Relaxed structures: P6222 NbGe2(0001) on Fddd RuGa2(010)

1 cell of NbGe2(0001) on 1 of RuGa2(010), with [2-1-10] along [100]; the film is strained by +1.0% and −4.9% in the plane and +1.1% along its normal. The learned potential PET-MAD placed the film on the substrate, for up to three pairs of terminations. DFT then relaxed up to 6 Å on each side of the interface, with the rest of the substrate held and the rest of the film rigid, and the same atoms of each slab alone.

The interface (22 Ga, 12 Ge, 6 Nb and 11 Ru atoms), relaxed in r2SCAN+rVV10:
51
Lattice="4.7142 0 0 2.3571 4.3342 0 0 0 48" pbc="T T F"
Ga 2.378 4.318 6.671
Ru 1.189 2.159 7.415
Ga 4.732 4.331 7.853
Ga 3.542 2.168 8.508
Ru 2.36 4.332 9.372
Ga 1.183 2.163 9.935
Ga 4.716 4.331 10.668
Ru 3.538 2.166 11.363
Ga 0 0 11.977
Ga 1.179 2.167 12.698
Ru 2.357 0 13.357
Ga 3.536 2.167 14.017
Ga 0 0 14.737
Ru 1.179 2.167 15.397
Ga 2.357 0 16.056
Ga 3.536 2.167 16.777
Ru 0 0 17.436
Ga 1.179 2.167 18.096
Ga 2.357 0 18.816
Ru 3.536 2.167 19.476
Ga 0 0 20.135
Ga 1.179 2.167 20.856
Ru 2.357 0 21.515
Ga 3.536 2.167 22.174
Ga 0 0 22.895
Ru 1.179 2.167 23.564
Ga 4.714 4.334 24.207
Ga 3.535 2.167 24.924
Ru 0.001 0 25.571
Ga 5.892 2.169 26.341
Ga 2.355 0.002 26.961
Ru 3.537 2.167 27.644
Ga 7.068 4.332 28.078
Nb 2.359 0 29.938
Ge 4.758 1.626 29.879
Ge 2.32 2.708 29.881
Ge 1.147 0.672 32.191
Nb 3.539 2.167 32.245
Ge 5.929 3.663 32.19
Nb 1.181 2.168 34.439
Ge 3.556 0.694 34.473
Ge 3.521 3.641 34.472
Nb 2.36 0 36.755
Ge 4.721 1.411 36.756
Ge 2.357 2.922 36.754
Ge 1.166 0.679 39.038
Nb 3.539 2.169 39.008
Ge 5.915 3.657 39.036
Nb 1.187 2.17 41.143
Ge 3.526 0.707 41.391
Ge 3.559 3.637 41.396

The strained slab of P6222 NbGe2(0001) alone (12 Ge and 6 Nb atoms), relaxed in r2SCAN+rVV10:
18
Lattice="4.7142 0 0 2.3571 4.3342 0 0 0 25.6" pbc="T T F"
Ge 4.668 1.59 6.929
Ge 2.408 2.742 6.93
Nb 4.716 4.333 7.203
Ge 1.121 0.715 9.332
Ge 5.955 3.619 9.332
Nb 3.538 2.167 9.449
Ge 3.548 0.684 11.64
Nb 1.181 2.167 11.63
Ge 3.529 3.65 11.639
Ge 4.721 1.411 13.939
Ge 2.357 2.922 13.937
Nb 4.716 4.334 13.938
Ge 1.166 0.679 16.221
Nb 3.539 2.168 16.191
Ge 5.915 3.657 16.219
Nb 1.186 2.169 18.326
Ge 3.526 0.706 18.574
Ge 3.559 3.636 18.579
